Relaxed structures from a DFT study of Al(C2H5)F adsorbed on Al/Co-terminated CoAl(110)

They can include metastable forms and reference structures, such as a clean host or a free molecule. Learned potentials proposed many of the starting structures, and made any amorphous part.

A slab (Al33C2Co32FH5), relaxed in rev-vdW-DF2 with the first 32 atoms held:
73
Lattice="9.8332 0 0 -3.2777 9.2708 0 0 0 25" pbc="T T F"
Al 0 0 6
Co 2.458 0 6
Al 4.917 0 6
Co 7.375 0 6
Co -0.819 2.318 6
Al 1.639 2.318 6
Co 4.097 2.318 6
Al 6.555 2.318 6
Al -1.639 4.635 6
Co 0.819 4.635 6
Al 3.278 4.635 6
Co 5.736 4.635 6
Co -2.458 6.953 6
Al 0 6.953 6
Co 2.458 6.953 6
Al 4.917 6.953 6
Co 0.819 1.159 8.007
Al 3.278 1.159 8.007
Co 5.736 1.159 8.007
Al 8.194 1.159 8.007
Al 0 3.477 8.007
Co 2.458 3.477 8.007
Al 4.917 3.477 8.007
Co 7.375 3.477 8.007
Co -0.819 5.794 8.007
Al 1.639 5.794 8.007
Co 4.097 5.794 8.007
Al 6.555 5.794 8.007
Al -1.639 8.112 8.007
Co 0.819 8.112 8.007
Al 3.278 8.112 8.007
Co 5.736 8.112 8.007
Co 2.45 0 9.997
Al 4.91 0.004 10.023
Co -0.815 2.312 10.001
Al 1.64 2.317 10.022
Co 4.094 2.325 9.997
Al 6.559 2.318 9.998
Al -1.631 4.63 10.014
Co 0.825 4.633 10.001
Al 3.277 4.638 10.022
Co 5.737 4.633 9.988
Al 0.001 6.949 9.998
Co -2.455 6.953 9.988
Co 2.465 6.964 10.022
Al 4.915 6.955 10.021
Co 4.088 9.261 10.023
Al 6.552 9.269 10.024
Co 0.82 1.154 11.948
Co 5.738 1.212 11.916
Co 7.375 3.448 11.927
Co 2.463 3.477 11.947
Co -0.793 5.804 11.928
Co 0.77 8.092 11.916
Co 4.121 5.817 11.963
Co 5.72 8.079 11.967
Al 3.285 1.153 12.13
Al -0.002 3.478 12.139
Al 6.594 5.767 12.063
Al 8.204 1.133 12.154
Al 4.912 3.515 12.163
Al 1.667 5.794 12.155
Al -1.676 8.103 12.164
Al 3.189 8.175 12.301
Al 4.866 6.952 14.019
F 3.411 8.019 14.24
H 7.627 5.865 15.227
H 6.504 4.499 15.271
C 6.759 5.45 15.766
C 5.574 6.424 15.776
H 4.726 5.997 16.342
H 5.844 7.357 16.303
H 7.098 5.204 16.785

A slab (Al33C2Co32FH5), relaxed in rev-vdW-DF2 with the first 32 atoms held:
73
Lattice="9.8332 0 0 -3.2777 9.2708 0 0 0 25" pbc="T T F"
Al 0 0 6
Co 2.458 0 6
Al 4.917 0 6
Co 7.375 0 6
Co -0.819 2.318 6
Al 1.639 2.318 6
Co 4.097 2.318 6
Al 6.555 2.318 6
Al -1.639 4.635 6
Co 0.819 4.635 6
Al 3.278 4.635 6
Co 5.736 4.635 6
Co -2.458 6.953 6
Al 0 6.953 6
Co 2.458 6.953 6
Al 4.917 6.953 6
Co 0.819 1.159 8.007
Al 3.278 1.159 8.007
Co 5.736 1.159 8.007
Al 8.194 1.159 8.007
Al 0 3.477 8.007
Co 2.458 3.477 8.007
Al 4.917 3.477 8.007
Co 7.375 3.477 8.007
Co -0.819 5.794 8.007
Al 1.639 5.794 8.007
Co 4.097 5.794 8.007
Al 6.555 5.794 8.007
Al -1.639 8.112 8.007
Co 0.819 8.112 8.007
Al 3.278 8.112 8.007
Co 5.736 8.112 8.007
Al -0.001 0.004 9.998
Co 2.455 0 9.988
Al 1.631 2.324 10.014
Co 4.096 2.32 9.988
Al 6.556 2.314 10.022
Co 9.008 2.32 10.001
Al -1.64 4.636 10.022
Co 0.815 4.641 10.001
Al 3.274 4.635 9.998
Co 5.739 4.628 9.997
Al 4.923 6.949 10.023
Co -2.45 6.953 9.997
Al 0.003 6.954 10.023
Co 2.467 6.963 10.022
Al 1.641 9.269 10.021
Co 4.091 9.259 10.022
Co 0.793 1.149 11.928
Co 2.459 3.505 11.928
Co 7.37 3.476 11.948
Co 4.095 5.741 11.916
Co -0.82 5.799 11.948
Co 5.785 8.132 11.916
Co 5.711 1.135 11.964
Co 0.835 8.144 11.966
Al 3.239 1.186 12.063
Al 0.002 3.475 12.139
Al 6.548 5.8 12.13
Al 8.166 1.159 12.155
Al 4.921 3.438 12.163
Al 1.629 5.821 12.155
Al -1.601 8.121 12.163
Al 3.367 8.049 12.301
Al 1.677 9.253 14.019
F 3.147 8.206 14.239
H 3.165 2.339 15.245
H 2.142 0.896 15.254
C 4.239 0.498 15.777
C 2.988 1.384 15.766
H 5.063 0.996 16.319
H 0.768 8.83 16.327
H 2.65 1.63 16.786

A slab (Al33C2Co32FH5), relaxed in rev-vdW-DF2 with the first 32 atoms held:
73
Lattice="9.8332 0 0 -3.2777 9.2708 0 0 0 25" pbc="T T F"
Al 0 0 6
Co 2.458 0 6
Al 4.917 0 6
Co 7.375 0 6
Co -0.819 2.318 6
Al 1.639 2.318 6
Co 4.097 2.318 6
Al 6.555 2.318 6
Al -1.639 4.635 6
Co 0.819 4.635 6
Al 3.278 4.635 6
Co 5.736 4.635 6
Co -2.458 6.953 6
Al 0 6.953 6
Co 2.458 6.953 6
Al 4.917 6.953 6
Co 0.819 1.159 8.007
Al 3.278 1.159 8.007
Co 5.736 1.159 8.007
Al 8.194 1.159 8.007
Al 0 3.477 8.007
Co 2.458 3.477 8.007
Al 4.917 3.477 8.007
Co 7.375 3.477 8.007
Co -0.819 5.794 8.007
Al 1.639 5.794 8.007
Co 4.097 5.794 8.007
Al 6.555 5.794 8.007
Al -1.639 8.112 8.007
Co 0.819 8.112 8.007
Al 3.278 8.112 8.007
Co 5.736 8.112 8.007
Co 2.454 0.005 10.002
Al 9.831 0.001 10.023
Co -0.811 2.318 9.998
Al 1.642 2.318 10.022
Co 4.106 2.328 10.022
Al 6.562 2.313 10.023
Al -1.639 4.64 9.999
Co 0.817 4.636 9.988
Al 3.28 4.634 10.019
Co 5.73 4.623 10.022
Al 4.917 6.95 10.021
Al -0.008 6.959 10.014
Co 2.457 6.955 9.988
Co 7.368 6.956 10.001
Al 1.634 9.27 9.999
Co 4.099 9.263 9.997
Co 5.734 1.107 11.916
Co 0.818 1.165 11.948
Co 7.424 3.496 11.917
Co -0.845 5.788 11.928
Co 0.817 8.139 11.929
Co 5.728 8.109 11.947
Co 2.472 3.507 11.964
Co 4.074 5.77 11.958
Al 8.187 1.163 12.13
Al 1.599 5.823 12.07
Al -1.639 8.111 12.14
Al 3.269 1.187 12.155
Al 0.038 3.49 12.167
Al 6.529 5.795 12.154
Al 3.278 8.073 12.164
Al 5.005 3.415 12.3
Al 3.283 4.585 14.012
F 4.783 3.578 14.236
H 1.624 5.648 15.624
H 3.677 7.176 15.711
C 2.64 5.237 15.751
H 2.539 4.371 16.429
C 3.575 6.295 16.364
H 4.588 5.896 16.53
H 3.202 6.653 17.337

A slab (Al33C2Co32FH5), relaxed in rev-vdW-DF2 with the first 32 atoms held:
73
Lattice="9.8332 0 0 -3.2777 9.2708 0 0 0 25" pbc="T T F"
Al 0 0 6
Co 2.458 0 6
Al 4.917 0 6
Co 7.375 0 6
Co -0.819 2.318 6
Al 1.639 2.318 6
Co 4.097 2.318 6
Al 6.555 2.318 6
Al -1.639 4.635 6
Co 0.819 4.635 6
Al 3.278 4.635 6
Co 5.736 4.635 6
Co -2.458 6.953 6
Al 0 6.953 6
Co 2.458 6.953 6
Al 4.917 6.953 6
Co 0.819 1.159 8.007
Al 3.278 1.159 8.007
Co 5.736 1.159 8.007
Al 8.194 1.159 8.007
Al 0 3.477 8.007
Co 2.458 3.477 8.007
Al 4.917 3.477 8.007
Co 7.375 3.477 8.007
Co -0.819 5.794 8.007
Al 1.639 5.794 8.007
Co 4.097 5.794 8.007
Al 6.555 5.794 8.007
Al -1.639 8.112 8.007
Co 0.819 8.112 8.007
Al 3.278 8.112 8.007
Co 5.736 8.112 8.007
Co 7.367 0 9.997
Al 9.827 0.004 10.023
Co -0.822 2.325 9.997
Al 1.643 2.318 9.998
Co 4.101 2.312 10.001
Al 6.556 2.317 10.022
Al -1.639 4.639 10.022
Co 0.821 4.633 9.988
Al 3.286 4.63 10.014
Co 5.742 4.633 10.001
Al 4.917 6.949 9.998
Co -2.452 6.964 10.022
Al -0.002 6.955 10.02
Co 2.461 6.953 9.988
Co -0.828 9.261 10.022
Al 1.635 9.27 10.023
Co 0.821 1.212 11.916
Co 5.737 1.154 11.948
Co 2.458 3.448 11.927
Co 7.379 3.477 11.948
Co 4.124 5.804 11.928
Co 5.687 8.092 11.916
Co -0.795 5.819 11.964
Co 0.804 8.08 11.966
Al 8.202 1.153 12.13
Al 4.914 3.478 12.139
Al 1.678 5.767 12.063
Al 3.287 1.132 12.155
Al -0.004 3.515 12.163
Al 6.584 5.794 12.155
Al 3.24 8.103 12.164
Al -1.728 8.175 12.301
Al -0.04 6.968 14.019
F -1.506 8.019 14.24
H 2.757 5.99 15.24
H 1.696 4.575 15.253
C 1.903 5.53 15.764
C 0.676 6.45 15.776
H -0.157 5.978 16.329
H 0.899 7.387 16.317
H 2.243 5.285 16.783

A slab (Al33C2Co32FH5), relaxed in rev-vdW-DF2 with the first 32 atoms held:
73
Lattice="9.8332 0 0 -3.2777 9.2708 0 0 0 25" pbc="T T F"
Al 0 0 6
Co 2.458 0 6
Al 4.917 0 6
Co 7.375 0 6
Co -0.819 2.318 6
Al 1.639 2.318 6
Co 4.097 2.318 6
Al 6.555 2.318 6
Al -1.639 4.635 6
Co 0.819 4.635 6
Al 3.278 4.635 6
Co 5.736 4.635 6
Co -2.458 6.953 6
Al 0 6.953 6
Co 2.458 6.953 6
Al 4.917 6.953 6
Co 0.819 1.159 8.007
Al 3.278 1.159 8.007
Co 5.736 1.159 8.007
Al 8.194 1.159 8.007
Al 0 3.477 8.007
Co 2.458 3.477 8.007
Al 4.917 3.477 8.007
Co 7.375 3.477 8.007
Co -0.819 5.794 8.007
Al 1.639 5.794 8.007
Co 4.097 5.794 8.007
Al 6.555 5.794 8.007
Al -1.639 8.112 8.007
Co 0.819 8.112 8.007
Al 3.278 8.112 8.007
Co 5.736 8.112 8.007
Co 2.452 0.005 9.993
Al 4.915 0 10.01
Co -0.813 2.313 9.993
Al 1.641 2.321 10.046
Co 4.089 2.322 10.008
Al 6.562 2.314 10.018
Al -1.639 4.634 10.01
Co 0.827 4.63 10.008
Al 3.272 4.627 10.027
Co 5.735 4.641 9.99
Al -0.005 6.958 10.018
Co 2.465 6.954 9.99
Al 4.92 6.957 10.024
Co 7.374 6.951 10
Co 4.096 9.269 10
Al 6.553 9.268 10.017
Co 0.804 1.135 11.947
Co 5.728 1.139 11.939
Co 7.401 3.481 11.932
Co -0.832 5.779 11.938
Co 0.817 8.137 11.932
Co 5.74 8.117 11.95
Co 2.475 3.494 12.031
Co 4.079 5.766 11.972
Al 3.271 1.152 12.126
Al 8.179 1.157 12.142
Al -0.004 3.467 12.123
Al 4.977 3.469 12.072
Al 1.616 5.849 12.074
Al 6.536 5.787 12.148
Al -1.633 8.097 12.141
Al 3.28 8.088 12.152
Al 3.67 5.144 14.158
F 2.594 3.799 14.378
H 5.333 7.66 15.068
H 6.42 6.304 15.394
C 5.522 6.825 15.765
C 4.322 5.879 15.867
H 3.462 6.392 16.334
H 4.549 5.021 16.524
H 5.784 7.268 16.739
